Relaxed surfaces of SrY3Cu4O8 (R-3m)

Miller indices refer to the conventional cell with roughly a = 7.2 Å, c = 17.3 Å. A slab's termination, or an adsorbate's site, needn't be the most stable one. Unless it was free, the lattice is the bulk crystal's, which may come from another functional.

A (10-11) slab (8 Cu, 16 O, 2 Sr and 6 Y atoms, net moment 1.9 μB), relaxed in r2SCAN with the first 16 atoms held:
32
Lattice="7.0426 0 0 -3.3644 6.187 0 0 0 25.4777" pbc="T T F"
O -0.049 2.271 10.565
O 1.66 5.145 10.565
Cu -1.525 3 11.244
Y 1.996 3 11.244
Sr -3.208 6.094 11.244
Cu 0.314 6.094 11.244
O 2.332 0.856 11.923
O 4.041 3.729 11.923
O 1.765 3.138 13.555
O 6.994 0.029 13.701
Y 1.996 0.907 14.172
Cu 5.517 0.907 14.172
Cu 0.314 4 14.172
Y 3.835 4 14.172
O 4.041 1.785 14.642
O -1.137 4.863 14.788
O -0.049 4.216 7.783
O 5.117 1.145 7.955
Cu -1.535 5.099 8.239
Y 0.014 2.091 8.423
Y 1.848 5.176 8.423
Cu 3.654 2.015 8.457
O -3.032 5.989 8.637
O 2.165 2.9 8.906
O 1.7 0.958 16.454
O 3.649 4.236 16.454
Cu 0.327 1.943 17
Y -1.263 4.938 16.953
Cu 2.128 4.971 17
Sr 3.936 1.847 17.148
O -1.008 2.89 17.621
O 0.658 5.692 17.621

A (21-31) slab (20 Cu, 40 O, 5 Sr and 15 Y atoms, net moment 4.8 μB), relaxed in r2SCAN with the first 33 atoms held:
80
Lattice="7.0426 0 0 3.0507 15.5208 0 0 0 28.7527" pbc="T T F"
O 3.002 7.022 11.825
O 2.019 2.091 12.368
O 3.413 9.996 12.534
Cu 3.364 3.226 12.638
Sr 6.886 3.226 12.638
Cu 4.89 10.987 12.638
Y 8.411 10.987 12.638
O 6.366 11.977 12.743
O 4.71 4.361 12.909
O 6.777 14.951 13.452
O 5.278 7.09 13.559
Y 1.682 0.361 13.805
Cu 5.204 0.361 13.805
Y 3.208 8.122 13.805
Cu 6.729 8.122 13.805
O 8.18 9.153 14.051
O 6.68 1.293 14.159
O 8.747 11.882 14.702
O 7.091 4.266 14.868
Cu 1.525 5.257 14.972
Y 5.047 5.257 14.972
Cu 3.051 13.017 14.972
Sr 6.572 13.017 14.972
O 3.002 6.247 15.077
O 4.396 14.152 15.243
O 3.413 9.221 15.785
O 1.914 1.36 15.893
Cu 3.364 2.392 16.139
Y 6.886 2.392 16.139
Cu 4.89 10.152 16.139
Y 8.411 10.152 16.139
O 4.815 3.423 16.385
O 6.366 11.083 16.493
O 8.672 13.651 7.839
Sr 6.522 14.669 7.947
Cu 3.024 14.682 8.122
O 1.373 0.197 8.344
O 3.362 10.996 8.924
Cu 4.844 11.894 9.223
Y 8.526 11.987 9.271
O 6.375 12.788 9.443
O 3.68 0.147 10.125
O 5.388 7.858 10.218
Sr 3.283 8.999 10.242
Y 1.571 1.018 10.383
Cu 5.204 1.021 10.388
Cu 6.714 8.989 10.419
O 8.09 10.114 10.533
O 6.684 1.908 10.583
O 7.065 5.273 11.314
O 8.618 12.845 11.286
Cu 3.044 13.84 11.539
Y 6.552 13.83 11.494
Cu 1.488 6.142 11.617
Y 5.131 6.185 11.59
O 4.513 14.837 11.77
O 5.362 6.165 17.015
Y 4.598 14.955 17.221
Sr 3.211 7.32 17.255
Cu 6.723 7.293 17.3
O 6.75 14.09 17.322
Cu 8.245 15.049 17.317
O 6.672 0.482 17.352
O 8.078 8.432 17.571
O 7.083 3.531 18.079
O 8.591 11.134 18.262
Cu 3.04 12.126 18.343
Cu 1.507 4.452 18.419
Y 5.206 4.55 18.413
Y 6.425 12.071 18.403
O 4.495 13.137 18.48
O 3.026 5.328 18.807
O 3.39 8.422 19.552
Y 8.23 9.229 19.555
Cu 4.911 9.387 19.655
O 6.39 10.382 19.825
O 5.204 5.598 20.411
Y 3.226 6.544 20.548
Cu 6.734 6.5 20.609
O 8.266 7.387 20.852
